Relaxed surfaces of Er2Pt9Ga3 (C2/c)

Miller indices refer to the conventional cell with roughly a = 13.3 Å, b = 7.7 Å, c = 10.1 Å, beta = 116.0°. A slab's termination, or an adsorbate's site, needn't be the most stable one. Unless it was free, the lattice is the bulk crystal's, which may come from another functional.

A (001) slab (4 Er, 6 Ga and 18 Pt atoms), relaxed in RPBE with the first 15 atoms held:
28
Lattice="7.7969 0 0 -3.8962 6.7536 0 0 0 24.5074" pbc="T T F"
Pt 5.025 2.64 6.891
Pt -0.435 1.398 8.017
Pt 3.511 5.168 7.955
Pt 1.008 6.737 7.981
Er 2.528 2.208 8.092
Er -1.271 4.661 8.089
Pt 1.312 0.014 9.584
Pt 5.224 2.226 9.581
Pt 1.312 4.523 9.57
Ga 3.898 0 10.29
Ga 0.005 2.424 10.288
Ga 3.896 4.33 10.293
Pt 2.588 2.23 11.011
Pt -1.324 4.528 10.999
Pt 2.588 6.739 10.997
Pt 0.444 1.453 12.61
Er 5.218 2.205 12.614
Er 1.325 4.539 12.617
Pt 4.338 5.301 12.61
Pt -0.934 6.749 12.644
Pt 2.511 2.127 14.298
Pt -1.393 4.621 14.296
Pt 2.775 6.748 14.334
Ga -0.088 2.398 14.957
Ga 3.807 4.341 14.957
Ga 0.173 6.751 14.96
Pt 5.193 2.239 15.367
Pt 1.288 4.505 15.362

A (001) slab with O added as an adsorbate (4 Er, 6 Ga, 1 O and 18 Pt atoms), relaxed in RPBE with the first 19 atoms held:
29
Lattice="7.7969 0 0 -3.8962 6.7536 0 0 0 24.5074" pbc="T T F"
Pt 5.19 2.236 6.663
Pt 1.277 4.499 6.665
Ga -0.09 2.383 7.08
Ga 3.795 4.335 7.068
Ga 0.17 6.75 7.073
Pt 2.507 2.123 7.735
Pt -1.397 4.618 7.72
Pt 2.766 6.74 7.712
Pt 0.448 1.438 9.438
Er 5.224 2.238 9.419
Er 1.261 4.527 9.409
Pt 4.339 5.281 9.414
Pt -0.942 6.744 9.39
Pt 2.588 2.23 10.997
Pt -1.324 4.528 11.008
Pt 2.588 6.739 11.011
Ga 3.898 0 11.717
Ga 0.005 2.424 11.719
Ga 3.896 4.33 11.715
Pt -2.638 6.749 12.208
Pt 5.213 2.19 12.363
Pt 1.289 4.501 12.478
Pt -0.49 1.359 13.92
Pt 3.465 5.269 14.031
Pt 4.977 0.032 14.139
Er 2.418 1.789 14.136
Er -1.277 4.951 14.055
Pt 4.812 3.006 14.89
O -0.863 6.752 15.105

A (001) slab with O added as an adsorbate (4 Er, 6 Ga, 1 O and 18 Pt atoms), relaxed in RPBE with the first 19 atoms held:
29
Lattice="7.7969 0 0 -3.8962 6.7536 0 0 0 24.5074" pbc="T T F"
Pt 5.19 2.236 6.663
Pt 1.277 4.499 6.665
Ga -0.09 2.383 7.08
Ga 3.795 4.335 7.068
Ga 0.17 6.75 7.073
Pt 2.507 2.123 7.735
Pt -1.397 4.618 7.72
Pt 2.766 6.74 7.712
Pt 0.448 1.438 9.438
Er 5.224 2.238 9.419
Er 1.261 4.527 9.409
Pt 4.339 5.281 9.414
Pt -0.942 6.744 9.39
Pt 2.588 2.23 10.997
Pt -1.324 4.528 11.008
Pt 2.588 6.739 11.011
Ga 3.898 0 11.717
Ga 0.005 2.424 11.719
Ga 3.896 4.33 11.715
Pt 5.255 2.211 12.378
Pt 1.342 4.544 12.356
Pt -2.52 6.737 12.522
Pt 4.836 0.004 14.011
Pt 3.487 5.228 14.041
Pt -0.552 1.216 14.108
Er 2.201 2.317 14.084
Er -0.935 4.432 14.152
Pt 4.716 2.861 14.95
O 0.37 2.961 14.994

A (001) slab with O added as an adsorbate (4 Er, 6 Ga, 1 O and 18 Pt atoms), relaxed in RPBE with the first 19 atoms held:
29
Lattice="7.7969 0 0 -3.8962 6.7536 0 0 0 24.5074" pbc="T T F"
Pt 5.19 2.236 6.663
Pt 1.277 4.499 6.665
Ga -0.09 2.383 7.08
Ga 3.795 4.335 7.068
Ga 0.17 6.75 7.073
Pt 2.507 2.123 7.735
Pt -1.397 4.618 7.72
Pt 2.766 6.74 7.712
Pt 0.448 1.438 9.438
Er 5.224 2.238 9.419
Er 1.261 4.527 9.409
Pt 4.339 5.281 9.414
Pt -0.942 6.744 9.39
Pt 2.588 2.23 10.997
Pt -1.324 4.528 11.008
Pt 2.588 6.739 11.011
Ga 3.898 0 11.717
Ga 0.005 2.424 11.719
Ga 3.896 4.33 11.715
Pt -2.635 6.732 11.988
Pt 5.321 2.154 12.401
Pt 1.254 4.497 12.433
Pt -0.352 1.207 13.92
Er 2.574 2.108 14.011
Pt 1.072 6.708 13.996
Pt 3.279 4.884 14.205
Er -1.657 5.491 14.319
Pt 5.132 2.873 14.936
O 1.5 0.592 15.057

A (001) slab with CO added as an adsorbate (1 C, 4 Er, 6 Ga, 1 O and 18 Pt atoms), relaxed in RPBE with the first 19 atoms held:
30
Lattice="7.7969 0 0 -3.8962 6.7536 0 0 0 24.5074" pbc="T T F"
Pt 5.19 2.236 6.663
Pt 1.277 4.499 6.665
Ga -0.09 2.383 7.08
Ga 3.795 4.335 7.068
Ga 0.17 6.75 7.073
Pt 2.507 2.123 7.735
Pt -1.397 4.618 7.72
Pt 2.766 6.74 7.712
Pt 0.448 1.438 9.438
Er 5.224 2.238 9.419
Er 1.261 4.527 9.409
Pt 4.339 5.281 9.414
Pt -0.942 6.744 9.39
Pt 2.588 2.23 10.997
Pt -1.324 4.528 11.008
Pt 2.588 6.739 11.011
Ga 3.898 0 11.717
Ga 0.005 2.424 11.719
Ga 3.896 4.33 11.715
Pt 1.406 0.045 12.534
Pt 5.204 2.288 12.511
Pt 1.261 4.487 12.508
Pt 3.42 5.389 13.889
Pt 4.877 0.012 14.004
Pt -0.428 1.456 13.982
Er 2.597 2.287 13.961
Er -1.332 4.592 13.966
Pt 5.15 2.4 15.393
C 4.701 3.236 16.998
O 4.436 3.716 18.024

A (001) slab with CO added as an adsorbate (1 C, 4 Er, 6 Ga, 1 O and 18 Pt atoms), relaxed in RPBE with the first 19 atoms held:
30
Lattice="7.7969 0 0 -3.8962 6.7536 0 0 0 24.5074" pbc="T T F"
Pt 5.19 2.236 6.663
Pt 1.277 4.499 6.665
Ga -0.09 2.383 7.08
Ga 3.795 4.335 7.068
Ga 0.17 6.75 7.073
Pt 2.507 2.123 7.735
Pt -1.397 4.618 7.72
Pt 2.766 6.74 7.712
Pt 0.448 1.438 9.438
Er 5.224 2.238 9.419
Er 1.261 4.527 9.409
Pt 4.339 5.281 9.414
Pt -0.942 6.744 9.39
Pt 2.588 2.23 10.997
Pt -1.324 4.528 11.008
Pt 2.588 6.739 11.011
Ga 3.898 0 11.717
Ga 0.005 2.424 11.719
Ga 3.896 4.33 11.715
Pt 5.217 2.24 12.379
Pt 1.371 4.499 12.465
Pt -2.633 6.635 12.518
Er 2.486 2.12 13.887
Er -1.163 4.659 13.912
Pt -0.444 1.409 13.986
Pt 1.084 6.743 14.001
Pt 3.408 4.99 14.351
Pt 5.005 2.685 15.117
C 4.087 4.248 16.085
O 3.976 4.509 17.24

A (001) slab (4 Er, 6 Ga and 18 Pt atoms), relaxed in RPBE with the first 19 atoms held:
28
Lattice="7.7969 0 0 -3.8962 6.7536 0 0 0 24.5074" pbc="T T F"
Pt 5.19 2.236 6.663
Pt 1.277 4.499 6.665
Ga -0.09 2.383 7.08
Ga 3.795 4.335 7.068
Ga 0.17 6.75 7.073
Pt 2.507 2.123 7.735
Pt -1.397 4.618 7.72
Pt 2.766 6.74 7.712
Pt 0.448 1.438 9.438
Er 5.224 2.238 9.419
Er 1.261 4.527 9.409
Pt 4.339 5.281 9.414
Pt -0.942 6.744 9.39
Pt 2.588 2.23 10.997
Pt -1.324 4.528 11.008
Pt 2.588 6.739 11.011
Ga 3.898 0 11.717
Ga 0.005 2.424 11.719
Ga 3.896 4.33 11.715
Pt 5.227 2.218 12.404
Pt 1.316 4.495 12.496
Pt -2.57 6.732 12.48
Er 2.534 2.198 13.917
Er -1.265 4.62 13.93
Pt -0.439 1.382 13.985
Pt 1.015 6.727 14.021
Pt 3.504 5.18 14.056
Pt 5.03 2.596 15.121
